Relaxed point defects in KCN (Pmmn)

Each is one defect in a periodic cell, named by the atoms that it adds and removes. Nearby atoms may have rearranged, and its site needn't be the most stable one. Unless it was free, the lattice is the bulk crystal's, which may come from another functional.

One N vacancy (C16K16N15, charge -3), relaxed in r2SCAN:
47
Lattice="0 0 10.5998 -8.3988 6.0841 5.2999 -8.3988 -6.0841 5.2999" pbc="T T T"
C -5.262 -1.485 3.374
K -5.23 1.519 4.15
N -5.236 -1.425 4.549
N -7.356 1.526 5.98
N -3.041 1.523 5.987
K -3.187 -1.521 6.521
K -7.36 -1.728 6.607
K -7.344 4.77 6.591
C -7.358 -4.554 6.758
C -7.352 1.516 7.155
C -3.096 1.54 7.164
C -13.647 -1.56 8.667
C -9.53 -1.418 8.772
C -5.157 -1.405 8.756
C -9.517 4.463 8.75
K -9.25 -4.565 9.056
K -9.424 1.526 9.312
K -5.25 1.528 9.307
N -13.625 -1.611 9.843
N -5.218 -1.452 9.934
K -13.833 1.523 9.855
N -9.479 4.49 9.93
N -9.482 -1.44 9.951
N -11.297 1.518 11.279
N -7.336 1.524 11.308
N -3.381 1.521 11.309
N -7.347 -4.575 11.382
K -7.348 -1.576 11.794
K -11.596 -1.498 11.832
K -3.11 -1.513 11.833
K -7.353 4.612 11.792
C -11.36 1.548 12.455
C -7.341 1.52 12.484
C -3.362 1.501 12.485
C -7.333 -4.561 12.558
C -9.445 -1.483 13.978
C -9.45 4.521 13.976
C -13.565 -1.629 14.061
K -13.857 1.525 14.358
K -9.474 1.517 14.715
K -9.262 -4.565 15.129
N -13.632 -1.585 15.24
N -9.485 -1.411 15.152
N -9.493 4.454 15.151
N -11.609 1.504 16.611
K -11.506 -1.546 17.128
C -11.605 1.509 17.788

One N vacancy (C16K16N15, charge -1), relaxed in r2SCAN:
47
Lattice="0 0 10.5998 -8.3988 6.0841 5.2999 -8.3988 -6.0841 5.2999" pbc="T T T"
C -5.251 -1.5 3.39
K -5.227 1.521 4.14
N -5.24 -1.494 4.565
N -7.345 1.52 6.036
N -3.059 1.519 6.028
K -3.156 -1.501 6.515
K -7.35 -1.686 6.553
K -7.347 4.735 6.554
C -7.349 -4.572 6.756
C -7.348 1.521 7.211
C -3.065 1.522 7.204
C -13.652 -1.539 8.69
C -9.487 -1.48 8.713
C -5.214 -1.479 8.713
C -9.484 4.526 8.711
K -9.283 -4.56 9.15
K -9.455 1.52 9.356
K -5.24 1.52 9.357
K -13.788 1.524 9.67
N -13.641 -1.543 9.865
N -9.46 -1.487 9.888
N -5.246 -1.487 9.888
N -9.457 4.534 9.886
N -11.433 1.518 11.339
N -7.344 1.52 11.331
N -3.255 1.52 11.34
N -7.344 -4.566 11.357
K -7.353 -1.556 11.816
K -11.545 -1.541 11.816
K -3.16 -1.54 11.813
K -7.35 4.597 11.818
C -7.346 -4.565 12.533
C -11.441 1.521 12.514
C -7.347 1.521 12.506
C -3.25 1.52 12.515
C -13.616 -1.56 14.014
C -9.452 -1.499 13.991
C -9.448 4.546 13.991
K -13.806 1.524 14.452
K -9.465 1.521 14.742
K -9.302 -4.559 14.966
N -13.647 -1.55 15.188
N -9.467 -1.493 15.166
N -9.463 4.542 15.166
N -11.627 1.519 16.63
K -11.55 -1.501 17.116
C -11.628 1.52 17.806

One N vacancy (C16K16N15, charge -2, atomic moments summing to 0.6 μB), relaxed in r2SCAN:
47
Lattice="0 0 10.5998 -8.3988 6.0841 5.2999 -8.3988 -6.0841 5.2999" pbc="T T T"
C -5.26 -1.481 3.383
K -5.237 1.527 4.156
N -5.229 -1.454 4.558
N -7.347 1.522 6.007
N -3.046 1.516 6.012
K -3.168 -1.528 6.515
K -7.355 -1.815 6.58
K -7.348 4.858 6.579
C -7.357 -4.556 6.749
C -7.348 1.517 7.181
C -3.083 1.529 7.187
C -13.655 -1.55 8.689
C -9.514 -1.471 8.736
C -5.178 -1.442 8.735
C -9.515 4.489 8.736
K -9.283 -4.574 9.085
K -9.408 1.517 9.31
K -5.282 1.533 9.305
K -13.775 1.527 9.766
N -13.622 -1.566 9.864
N -9.455 -1.453 9.911
N -5.247 -1.457 9.909
N -9.458 4.499 9.912
N -11.315 1.501 11.312
N -7.344 1.521 11.328
N -3.371 1.537 11.317
N -7.345 -4.566 11.362
K -7.349 -1.563 11.814
K -11.562 -1.52 11.823
K -3.136 -1.516 11.825
K -7.349 4.608 11.815
C -7.338 -4.557 12.538
C -11.351 1.523 12.487
C -7.344 1.523 12.503
C -3.34 1.515 12.492
C -13.589 -1.57 14.034
C -9.444 -1.491 13.989
C -9.445 4.527 13.985
K -13.811 1.528 14.385
K -9.456 1.517 14.756
K -9.317 -4.568 15.063
N -13.649 -1.58 15.21
N -9.487 -1.468 15.163
N -9.488 4.497 15.159
N -11.627 1.518 16.62
K -11.544 -1.524 17.125
C -11.613 1.516 17.796

One K vacancy (C16K15N16, charge -1), loosely relaxed in r2SCAN:
47
Lattice="0 0 10.5998 -8.3988 6.0841 5.2999 -8.3988 -6.0841 5.2999" pbc="T T T"
K -5.268 1.446 4.148
N -4.86 -1.54 4.348
N -3.106 1.525 6.032
N -7.354 -4.748 6.055
N -7.34 1.696 6.054
K -3.075 -1.519 6.497
K -7.35 4.551 6.479
C -7.339 -4.567 7.215
C -7.356 1.532 7.217
C -3.078 1.548 7.207
C -13.691 -1.528 8.695
C -9.422 4.564 8.667
C -9.905 -1.528 8.85
C -4.738 -1.51 8.872
K -9.438 -4.52 9.347
K -5.255 1.482 9.343
K -9.435 1.475 9.356
K -13.67 1.589 9.456
N -9.385 4.558 9.841
N -13.647 -1.52 9.869
N -9.455 -1.507 9.935
N -5.277 -1.533 9.915
N -7.352 -4.602 11.332
N -11.507 1.507 11.345
N -7.333 1.546 11.33
N -3.18 1.499 11.335
K -11.591 -1.524 11.829
K -7.36 -1.524 11.801
K -3.117 -1.526 11.813
K -7.342 4.559 11.814
C -7.335 -4.58 12.506
C -11.484 1.497 12.52
C -7.357 1.533 12.504
C -3.212 1.492 12.509
C -9.403 -1.529 13.847
C -5.272 -1.516 13.849
C -13.687 -1.52 13.972
C -9.391 4.563 13.986
K -9.427 -4.492 14.742
K -13.656 1.566 14.662
K -9.424 1.446 14.753
N -9.876 -1.511 14.921
N -13.71 -1.514 15.147
N -9.452 4.562 15.159
N -11.579 1.535 16.646
K -11.622 -1.524 17.108
C -11.617 1.539 17.82

One C vacancy (C15K16N16, charge -2), loosely relaxed in r2SCAN:
47
Lattice="0 0 10.5998 -8.3988 6.0841 5.2999 -8.3988 -6.0841 5.2999" pbc="T T T"
C -5.255 -1.499 3.363
K -5.235 1.523 4.13
N -5.218 -1.475 4.537
N -7.347 1.521 5.998
N -3.084 1.516 5.994
K -7.355 -1.812 6.548
K -3.144 -1.486 6.493
K -7.347 4.847 6.548
N -7.351 -4.551 6.725
C -7.348 1.519 7.172
C -3.147 1.526 7.168
C -13.654 -1.542 8.664
C -9.531 -1.466 8.711
C -5.167 -1.464 8.705
C -9.533 4.511 8.707
K -9.145 -4.563 8.837
K -9.415 1.522 9.303
K -5.271 1.524 9.296
N -13.613 -1.564 9.837
N -9.444 -1.456 9.883
N -5.26 -1.461 9.877
K -13.901 1.518 9.888
N -9.446 4.502 9.879
N -7.346 -4.564 11.296
N -11.363 1.518 11.304
N -7.344 1.52 11.311
N -3.327 1.52 11.307
K -11.545 -1.553 11.798
K -7.355 -1.578 11.801
K -3.162 -1.555 11.792
K -7.35 4.62 11.801
C -7.344 -4.563 12.472
C -11.384 1.525 12.478
C -7.346 1.52 12.486
C -3.314 1.518 12.482
C -13.569 -1.574 14.008
C -9.445 -1.496 13.966
C -9.447 4.544 13.963
K -13.956 1.52 14.143
K -9.455 1.524 14.727
N -9.492 -1.467 15.139
N -9.492 4.518 15.137
K -9.195 -4.561 15.185
N -13.659 -1.576 15.18
N -11.594 1.522 16.601
K -11.562 -1.489 17.096
C -11.547 1.517 17.776

One C vacancy (C15K16N16, charge -1, atomic moments summing to 0.6 μB), relaxed in r2SCAN:
47
Lattice="0 0 10.5998 -8.3988 6.0841 5.2999 -8.3988 -6.0841 5.2999" pbc="T T T"
C -5.263 -1.524 3.395
K -5.219 1.522 4.117
N -5.224 -1.514 4.569
N -7.346 1.521 6.008
N -3.035 1.515 5.989
K -7.354 -1.693 6.542
K -3.108 -1.478 6.481
K -7.347 4.738 6.542
N -7.352 -4.562 6.693
C -7.348 1.519 7.182
C -3.102 1.524 7.163
C -13.664 -1.517 8.696
C -9.52 -1.508 8.68
C -5.179 -1.505 8.677
C -9.521 4.551 8.678
K -9.171 -4.563 8.96
K -9.448 1.521 9.329
K -5.24 1.525 9.325
N -5.285 -1.487 9.847
K -13.896 1.519 9.762
N -9.421 4.529 9.848
N -13.621 -1.525 9.87
N -9.42 -1.485 9.85
N -7.347 -4.565 11.297
N -11.474 1.518 11.313
N -7.343 1.519 11.314
N -3.214 1.52 11.313
K -11.509 -1.562 11.786
K -7.354 -1.554 11.81
K -3.195 -1.564 11.781
K -7.349 4.596 11.81
C -7.346 -4.563 12.473
C -11.481 1.523 12.488
C -7.346 1.52 12.49
C -3.217 1.518 12.488
C -13.58 -1.532 13.98
C -9.435 -1.523 13.994
C -9.437 4.572 13.992
K -13.932 1.522 14.261
K -9.472 1.525 14.721
K -9.195 -4.56 15.066
N -13.683 -1.549 15.15
N -9.485 -1.509 15.167
N -9.485 4.561 15.166
N -11.648 1.523 16.595
K -11.594 -1.479 17.084
C -11.597 1.519 17.77

One interstitial N atom (C16K16N17, charge +1), loosely relaxed in r2SCAN:
49
Lattice="0 0 10.5998 -8.3988 6.0841 5.2999 -8.3988 -6.0841 5.2999" pbc="T T T"
K -5.303 1.537 4.156
N -5.239 -1.466 4.454
N -7.562 1.6 5.974
N -7.358 -4.475 6.064
N -3.211 1.478 6.05
K -7.342 -1.512 6.45
K -3.122 -1.499 6.461
K -7.371 4.635 6.454
C -7.363 1.502 7.129
C -7.496 -4.528 7.23
C -3.079 1.621 7.209
C -5.251 -1.578 8.587
C -9.501 -1.526 8.695
C -9.408 4.514 8.672
K -5.213 1.467 9.344
K -9.521 -4.651 9.428
K -13.725 1.524 9.416
K -9.463 1.48 9.368
N -4.891 -1.641 9.704
N -13.688 -1.479 9.807
N -9.443 4.422 9.843
N -9.375 -1.592 9.862
N -7.35 -4.778 11.322
K -7.05 -1.938 11.402
N -7.241 1.239 11.422
N -11.538 1.473 11.354
N -3.203 1.63 11.384
K -11.59 -1.506 11.698
K -7.328 4.439 11.712
K -3.159 -1.4 11.931
C -7.843 0.772 12.324
C -7.457 -4.681 12.489
C -11.539 1.546 12.527
C -3.249 1.548 12.556
N -8.576 0.411 13.308
C -13.605 -1.571 13.899
C -5.528 -1.459 13.915
C -8.788 -0.674 13.961
C -9.335 4.692 13.979
K -13.751 1.392 14.58
K -9.465 -4.442 14.746
N -9.135 -1.543 14.681
N -13.625 -1.641 15.072
K -9.963 2.023 15.078
N -9.537 4.802 15.132
N -11.959 1.433 16.791
K -11.605 -1.522 17.073
C -11.626 1.574 17.909
C -13.732 -1.599 19.238

One interstitial N atom (C16K16N17, charge -1), relaxed in r2SCAN:
49
Lattice="0 0 10.5998 -8.3988 6.0841 5.2999 -8.3988 -6.0841 5.2999" pbc="T T T"
C -5.225 -1.495 3.337
K -5.286 1.521 4.094
N -5.213 -1.463 4.51
N -7.369 -4.577 5.402
N -7.339 1.518 6.035
N -3.249 1.517 6.031
K -7.349 -1.814 6.47
K -3.191 -1.541 6.491
K -7.346 4.859 6.469
N -7.343 -4.561 6.643
C -11.414 1.523 7.225
C -7.345 1.52 7.21
C -3.287 1.518 7.204
C -7.326 -4.544 7.859
C -13.623 -1.547 8.637
C -9.496 -1.483 8.711
C -5.194 -1.482 8.716
C -9.492 4.534 8.711
K -13.582 1.52 9.293
K -9.408 1.523 9.404
K -5.285 1.523 9.395
K -9.504 -4.56 9.489
N -13.61 -1.579 9.811
N -9.488 -1.475 9.887
N -5.208 -1.477 9.891
N -9.487 4.526 9.886
N -11.512 1.519 11.338
N -7.341 1.519 11.337
N -3.172 1.52 11.33
N -7.346 -4.568 11.358
K -7.35 -1.565 11.767
K -11.591 -1.504 11.794
K -3.103 -1.502 11.795
K -7.348 4.605 11.771
C -7.341 -4.564 12.532
C -11.503 1.519 12.513
C -7.345 1.519 12.511
C -3.184 1.52 12.505
C -9.471 -1.493 13.935
C -9.473 4.533 13.934
C -13.597 -1.553 14.015
K -9.522 -4.564 14.565
K -9.398 1.52 14.702
K -13.575 1.523 14.809
N -9.485 -1.461 15.108
N -9.488 4.501 15.108
N -13.609 -1.558 15.19
N -11.426 1.52 16.651
K -11.502 -1.539 17.096

One interstitial K atom (C16K17N16, charge +1), relaxed in r2SCAN:
49
Lattice="0 0 10.5998 -8.3988 6.0841 5.2999 -8.3988 -6.0841 5.2999" pbc="T T T"
C -5.199 -1.569 3.395
K -5.16 1.474 4.105
N -5.295 -1.51 4.564
N -7.215 1.545 6.045
N -7.378 -4.554 6.064
N -3.109 1.44 6.058
K -7.32 -1.525 6.549
K -3.179 -1.524 6.453
K -7.387 4.64 6.491
C -7.416 -4.517 7.238
C -3.037 1.431 7.23
C -7.207 1.554 7.219
C -13.68 -1.532 8.648
C -5.225 -1.527 8.656
C -9.457 4.612 8.667
C -9.454 -1.381 8.859
K -9.467 1.699 9.047
K -9.448 -4.565 9.418
K -13.784 1.491 9.356
K -5.121 1.493 9.379
N -13.794 -1.573 9.817
N -5.128 -1.569 9.826
N -9.461 4.557 9.84
N -9.463 -1.533 10.026
N -11.688 1.578 11.189
N -7.201 1.572 11.232
N -7.381 -4.647 11.347
N -3.11 1.528 11.367
K -11.875 -1.812 11.748
K -7.335 4.557 11.742
K -7.04 -1.812 11.764
K -3.121 -1.45 11.789
K -9.463 0.301 12.002
C -11.966 1.536 12.332
C -6.967 1.547 12.385
C -7.468 -4.66 12.519
C -3.088 1.565 12.541
C -9.454 4.417 13.943
C -13.698 -1.567 13.99
C -9.423 -1.509 14.083
K -13.728 1.478 14.696
K -9.447 -4.622 14.758
K -9.416 1.607 15.062
N -9.455 4.51 15.115
N -13.616 -1.512 15.161
N -9.456 -1.471 15.255
N -11.645 1.544 16.611
K -11.584 -1.524 17.145
C -11.695 1.549 17.784

One interstitial C atom (C17K16N16, charge +2), loosely relaxed in r2SCAN:
49
Lattice="0 0 10.5998 -8.3988 6.0841 5.2999 -8.3988 -6.0841 5.2999" pbc="T T T"
K -5.151 1.49 4.017
N -5.23 -1.581 4.426
N -7.393 -4.442 6.017
N -3.106 1.405 5.996
N -6.909 1.618 6.225
K -3.124 -1.55 6.396
K -7.258 -1.537 6.474
K -7.257 4.68 6.546
C -7.363 -4.553 7.186
C -3.035 1.45 7.168
C -11.596 1.472 7.317
C -7.299 1.469 7.324
C -9.453 -1.557 8.616
C -5.107 -1.631 8.581
C -9.453 4.345 8.569
K -9.447 -4.71 9.328
K -9.452 1.418 9.309
K -13.765 1.519 9.387
K -5.13 1.513 9.39
N -13.771 -1.421 9.736
N -5.149 -1.427 9.738
N -9.452 4.357 9.744
N -9.457 -1.52 9.792
N -7.379 -4.679 11.292
N -3.099 1.644 11.32
K -11.694 -1.808 11.485
K -7.221 -1.804 11.486
N -11.594 1.403 11.739
N -7.318 1.415 11.735
K -7.37 4.535 11.691
K -3.255 -1.405 11.844
C -10.644 1.024 12.306
C -8.267 1.034 12.305
C -7.462 -4.635 12.463
C -3.142 1.529 12.488
C -9.452 0.565 12.886
C -13.327 -1.465 13.909
C -5.603 -1.45 13.918
C -9.457 -0.359 13.936
C -9.447 4.417 13.974
K -13.743 1.488 14.612
K -9.447 -4.619 14.703
N -9.458 -1.069 14.866
N -13.657 -1.578 15.031
N -9.455 4.64 15.13
K -9.45 1.969 15.763
N -11.982 1.617 16.817
K -11.637 -1.535 17.077
C -13.787 -1.628 19.18

One interstitial C atom (C17K16N16, charge +1, atomic moments summing to 0.6 μB), loosely relaxed in r2SCAN:
49
Lattice="0 0 10.5998 -8.3988 6.0841 5.2999 -8.3988 -6.0841 5.2999" pbc="T T T"
K -5.227 1.463 3.985
N -5.217 -1.59 4.457
N -7.369 -4.432 6.021
N -3.177 1.41 6.019
N -7.06 1.591 6.138
K -3.103 -1.602 6.43
K -7.31 -1.508 6.413
K -7.298 4.67 6.525
C -7.362 -4.55 7.189
C -3.123 1.459 7.193
C -7.329 1.518 7.28
C -5.206 -1.617 8.577
C -9.451 -1.532 8.583
C -9.458 4.466 8.57
K -9.449 -4.656 9.381
K -9.455 1.482 9.403
K -13.618 1.514 9.484
K -5.285 1.513 9.485
N -13.775 -1.448 9.739
N -5.142 -1.442 9.737
N -9.456 4.513 9.744
N -9.456 -1.618 9.755
N -7.305 -4.678 11.311
N -3.128 1.654 11.324
K -7.238 -1.759 11.544
K -11.668 -1.749 11.544
N -7.6 1.548 11.642
N -11.285 1.563 11.653
K -7.401 4.484 11.73
K -3.217 -1.413 11.823
C -8.212 0.876 12.429
C -7.373 -4.626 12.483
C -10.701 0.878 12.457
C -3.143 1.536 12.493
C -9.445 0.363 12.955
C -13.471 -1.517 13.904
C -5.445 -1.511 13.907
C -9.439 -0.591 13.966
C -9.448 4.644 14.003
K -13.657 1.459 14.563
K -9.448 -4.454 14.681
N -9.441 -1.361 14.857
N -13.691 -1.598 15.055
N -9.458 4.74 15.175
K -9.454 1.969 15.429
N -11.845 1.595 16.739
K -11.592 -1.508 17.006
C -11.578 1.519 17.881
C -13.695 -1.614 19.178

N in place of one K atom (C16K15N17, charge +2), loosely relaxed in r2SCAN:
48
Lattice="0 0 10.5998 -8.3988 6.0841 5.2999 -8.3988 -6.0841 5.2999" pbc="T T T"
C -2.921 1.526 1.939
C -5.046 -1.582 3.708
K -5.263 1.477 4.266
N -5.225 -1.624 4.867
N -7.357 -4.022 5.799
N -3.097 1.657 6.138
N -7.364 1.534 6.26
C -7.334 -3.055 6.433
K -7.335 4.34 6.464
K -2.967 -1.552 6.551
N -7.33 -1.99 7.269
C -7.33 0.964 7.285
C -11.363 1.49 7.272
C -3.35 1.454 7.268
C -8.488 -1.588 7.837
C -6.172 -1.601 7.855
N -9.48 -1.42 8.414
N -5.188 -1.437 8.447
C -13.659 -1.552 8.785
C -9.181 4.581 8.776
K -13.509 1.442 9.318
K -9.375 1.547 9.459
K -5.313 1.52 9.487
K -9.549 -4.644 9.553
N -9.331 4.591 9.941
N -13.591 -1.539 9.957
N -7.331 -4.053 11.197
N -7.365 1.222 11.448
N -11.455 1.425 11.39
N -3.239 1.408 11.415
K -11.687 -1.519 12.002
K -7.363 4.478 11.988
K -2.998 -1.543 12.06
C -7.355 -4.536 12.269
K -7.355 -1.501 12.545
C -11.825 1.546 12.499
C -7.325 1.455 12.599
C -13.859 -1.536 14.072
C -9.457 4.507 14.116
C -9.69 -1.579 14.27
K -9.61 -4.648 14.629
K -9.422 1.469 14.839
K -13.538 1.392 14.85
N -13.785 -1.558 15.244
N -9.5 4.555 15.288
N -9.474 -1.632 15.423
N -11.568 1.556 16.717
K -11.724 -1.562 17.136

N in place of one K atom (C16K15N17, charge -2), loosely relaxed in r2SCAN:
48
Lattice="0 0 10.5998 -8.3988 6.0841 5.2999 -8.3988 -6.0841 5.2999" pbc="T T T"
C -5.076 -1.517 3.261
K -5.284 1.398 4.19
N -4.698 -1.521 4.372
N -3.104 1.535 6.063
N -7.266 -4.757 6.157
N -7.264 1.696 6.164
K -7.362 4.553 6.506
K -3.076 -1.52 6.597
C -3.153 1.506 7.237
C -7.33 -4.626 7.321
C -7.328 1.566 7.328
C -13.678 -1.521 8.659
C -9.417 4.553 8.722
C -9.868 -1.534 8.816
C -4.855 -1.519 8.925
K -9.419 -4.504 9.429
K -9.421 1.442 9.435
K -5.201 1.498 9.437
K -13.698 1.649 9.48
N -13.75 -1.523 9.831
N -9.347 -1.525 9.868
N -9.403 4.556 9.896
N -5.317 -1.515 10.004
N -7.33 -4.621 11.356
N -3.144 1.449 11.419
N -11.517 1.508 11.359
N -7.328 1.568 11.367
K -11.635 -1.514 11.733
K -3.069 -1.53 11.778
K -7.4 -1.52 11.948
K -7.365 4.559 11.855
C -7.275 -4.634 12.53
C -11.561 1.547 12.533
C -7.26 1.586 12.54
C -3.174 1.485 12.592
C -9.616 -1.502 13.61
C -13.719 -1.52 13.989
C -9.362 4.56 14.024
N -8.53 -1.547 14.398
K -13.603 1.547 14.736
K -9.333 -4.184 14.842
N -10.175 -1.537 14.841
K -9.325 1.125 14.849
N -13.783 -1.518 15.161
N -9.414 4.563 15.196
N -11.542 1.578 16.718
K -11.586 -1.532 17.035
C -11.57 1.536 17.892

N in place of one K atom (C16K15N17, charge +1, atomic moments summing to 0.7 μB), loosely relaxed in r2SCAN:
48
Lattice="0 0 10.5998 -8.3988 6.0841 5.2999 -8.3988 -6.0841 5.2999" pbc="T T T"
K -5.236 1.462 4.006
N -4.874 -1.502 4.263
N -7.574 -4.612 6.044
N -3.245 1.566 6.015
K -3.148 -1.447 6.449
K -7.423 4.792 6.455
C -7.487 -3.742 6.848
C -3.299 1.624 7.188
N -7.201 -2.852 7.724
N -7.155 0.629 7.925
C -8.043 -1.823 8.138
C -7.046 -0.545 8.289
N -9.238 -1.736 8.454
C -13.621 -1.514 8.694
C -9.35 4.589 8.699
C -5.857 -1.04 8.977
K -9.506 1.52 9.295
K -9.531 -4.526 9.379
K -13.762 1.603 9.363
K -5.169 1.935 9.522
N -4.937 -1.277 9.654
N -13.8 -1.635 9.849
N -9.37 4.623 9.873
N -7.405 -4.291 11.227
N -11.581 1.414 11.247
N -7.398 1.539 11.32
N -3.099 1.57 11.326
K -11.807 -1.468 11.818
K -7.379 -1.421 11.779
K -3.009 -1.446 11.811
K -7.342 4.666 11.857
C -7.396 -4.492 12.385
C -11.756 1.651 12.384
C -7.402 1.602 12.494
C -3.1 1.572 12.5
C -9.564 -1.454 13.688
C -5.266 -1.483 13.757
C -13.867 -1.214 14.031
C -9.54 4.627 13.95
K -9.623 1.52 14.528
K -9.502 -4.459 14.584
K -13.63 1.75 14.706
N -9.888 -1.43 14.815
N -9.386 4.456 15.102
N -13.659 -1.275 15.186
N -11.526 1.701 16.607
K -11.458 -1.433 17.167
C -11.587 1.567 17.772

N in place of one K atom (C16K15N17, charge -1, atomic moments summing to 0.7 μB), loosely relaxed in r2SCAN:
48
Lattice="0 0 10.5998 -8.3988 6.0841 5.2999 -8.3988 -6.0841 5.2999" pbc="T T T"
K -5.268 1.413 4.186
N -4.732 -1.515 4.338
N -7.32 -4.75 6.117
N -3.095 1.557 6.091
N -7.339 1.682 6.099
K -7.346 4.555 6.548
K -3.07 -1.515 6.566
C -7.347 -4.622 7.283
C -7.354 1.561 7.267
C -3.058 1.55 7.266
C -13.735 -1.521 8.675
C -9.425 4.56 8.707
C -9.906 -1.525 8.878
C -4.76 -1.52 8.915
K -9.432 -4.522 9.406
K -9.434 1.473 9.397
K -5.249 1.477 9.388
K -13.678 1.637 9.486
N -13.774 -1.524 9.848
N -9.335 -1.52 9.904
N -9.391 4.564 9.881
N -5.266 -1.522 9.975
N -7.337 -4.607 11.373
N -11.503 1.493 11.379
N -3.161 1.49 11.38
N -7.339 1.554 11.371
K -11.625 -1.511 11.676
K -3.099 -1.524 11.842
K -7.337 4.56 11.817
K -7.344 -1.531 11.913
C -7.343 -4.593 12.547
C -7.34 1.535 12.546
C -11.467 1.509 12.553
C -3.205 1.504 12.555
C -9.6 -1.498 13.695
C -5.18 -1.518 13.854
C -13.598 -1.523 13.972
C -9.353 4.564 14.014
N -8.535 -1.618 14.526
K -13.645 1.563 14.694
K -9.387 -4.53 14.819
K -9.403 1.484 14.793
N -9.916 -1.533 15.015
N -13.681 -1.522 15.144
N -9.424 4.564 15.186
N -11.555 1.54 16.674
K -11.641 -1.527 17.19
C -11.601 1.528 17.849

N in place of one C atom (C15K16N17, charge +1), loosely relaxed in r2SCAN:
48
Lattice="0 0 10.5998 -8.3988 6.0841 5.2999 -8.3988 -6.0841 5.2999" pbc="T T T"
C -3.01 1.52 1.91
C -5.239 -1.546 3.364
K -5.279 1.523 4
N -5.313 -1.623 4.534
N -7.343 1.52 6.04
N -3.365 1.519 6.044
N -7.35 -4.568 6.265
K -3.208 -1.541 6.499
K -7.356 -1.348 6.483
K -7.347 4.389 6.482
C -11.317 1.522 7.218
C -7.348 1.521 7.216
C -3.38 1.52 7.218
N -7.337 -4.563 7.376
C -9.347 -1.616 8.686
C -5.354 -1.615 8.689
C -13.638 -1.494 8.663
C -9.347 4.663 8.686
K -13.5 1.52 9.185
K -9.432 1.522 9.462
K -5.264 1.524 9.458
K -9.587 -4.56 9.592
N -13.712 -1.415 9.834
N -9.49 -1.556 9.852
N -5.217 -1.557 9.855
N -9.49 4.604 9.851
N -7.345 -4.565 11.335
N -11.66 1.52 11.339
N -7.344 1.519 11.336
N -3.031 1.519 11.335
K -11.608 -1.501 11.8
K -7.358 -1.506 11.772
K -3.091 -1.501 11.8
K -7.351 4.549 11.772
C -7.348 -4.564 12.511
C -11.684 1.522 12.514
C -7.348 1.52 12.51
C -9.459 -1.546 13.965
C -13.754 -1.421 13.989
C -9.459 4.59 13.964
K -9.591 -4.561 14.485
K -9.415 1.52 14.605
K -13.502 1.522 14.892
N -9.388 -1.624 15.136
N -9.39 4.669 15.135
N -13.617 -1.479 15.155
N -11.325 1.52 16.644
K -11.49 -1.54 17.101

K in place of one N atom (C16K17N15, charge -2), loosely relaxed in r2SCAN:
48
Lattice="0 0 10.5998 -8.3988 6.0841 5.2999 -8.3988 -6.0841 5.2999" pbc="T T T"
C -5.312 -1.451 3.418
K -5.194 1.502 4.251
N -5.001 -1.349 4.547
N -7.338 1.361 6.024
N -3.137 1.569 6.263
C -7.354 -4.634 6.385
K -7.365 -1.7 6.383
K -3.013 -1.397 6.553
K -7.357 4.693 6.933
C -7.354 1.623 7.169
C -2.954 1.571 7.424
C -11.777 1.537 7.451
C -9.581 -1.408 8.685
C -5.101 -1.409 8.678
K -9.198 -4.515 8.824
C -13.639 -1.695 8.753
C -9.781 4.513 8.803
K -9.362 1.504 9.329
K -5.34 1.516 9.318
N -9.394 -1.461 9.847
N -5.312 -1.458 9.836
N -13.464 -1.671 9.919
N -9.332 4.466 9.89
K -13.322 1.857 10.108
N -7.371 -4.408 10.924
N -7.342 1.413 11.399
N -10.962 1.622 11.532
N -3.725 1.638 11.504
K -7.357 -1.656 11.821
K -3.256 -1.47 11.829
K -7.34 4.348 11.796
K -11.432 -1.485 11.85
C -7.363 -4.824 12.021
C -7.354 1.411 12.575
C -11.349 1.562 12.641
C -3.339 1.573 12.613
C -9.463 4.429 14.043
C -13.352 -1.585 14.086
C -9.371 -1.463 14.052
K -13.923 1.57 14.129
K -9.497 1.522 14.872
N -13.75 -1.558 15.193
N -9.725 -1.317 15.164
N -9.607 4.442 15.214
K -9.763 -4.246 15.357
N -11.533 1.624 16.904
K -11.682 -1.399 17.173
K -15.712 0.093 19.938

K in place of one N atom (C16K17N15, charge -1, atomic moments summing to 0.6 μB), loosely relaxed in r2SCAN:
48
Lattice="0 0 10.5998 -8.3988 6.0841 5.2999 -8.3988 -6.0841 5.2999" pbc="T T T"
C -5.331 -1.454 3.426
K -5.221 1.519 4.253
N -5.021 -1.359 4.556
N -7.336 1.34 6.052
N -3.139 1.575 6.239
C -7.352 -4.625 6.402
K -7.357 -1.74 6.388
K -2.985 -1.385 6.546
K -7.359 4.687 6.94
C -7.355 1.615 7.192
C -11.757 1.552 7.423
C -2.963 1.573 7.4
C -9.545 -1.485 8.626
C -5.142 -1.483 8.617
C -13.669 -1.625 8.798
C -9.782 4.516 8.779
K -9.252 -4.558 8.888
K -9.351 1.482 9.333
K -5.348 1.485 9.321
N -9.389 -1.484 9.791
N -5.324 -1.486 9.778
N -9.333 4.462 9.865
N -13.516 -1.591 9.966
K -13.236 1.864 10.035
N -7.359 -4.412 10.943
N -7.342 1.4 11.401
N -3.735 1.635 11.529
N -10.954 1.621 11.557
K -7.353 -1.638 11.799
K -11.396 -1.493 11.836
K -3.301 -1.484 11.814
K -7.34 4.338 11.805
C -7.356 -4.824 12.042
C -7.353 1.417 12.576
C -3.349 1.576 12.637
C -11.343 1.571 12.664
C -9.355 -1.464 14.048
C -13.358 -1.587 14.063
C -9.436 4.482 14.088
K -13.856 1.523 14.19
K -9.465 1.533 14.872
N -13.746 -1.58 15.173
N -9.706 -1.337 15.162
K -9.856 -4.222 15.305
N -9.568 4.502 15.258
N -11.521 1.62 16.874
K -11.711 -1.38 17.164
K -15.727 0.205 20.007
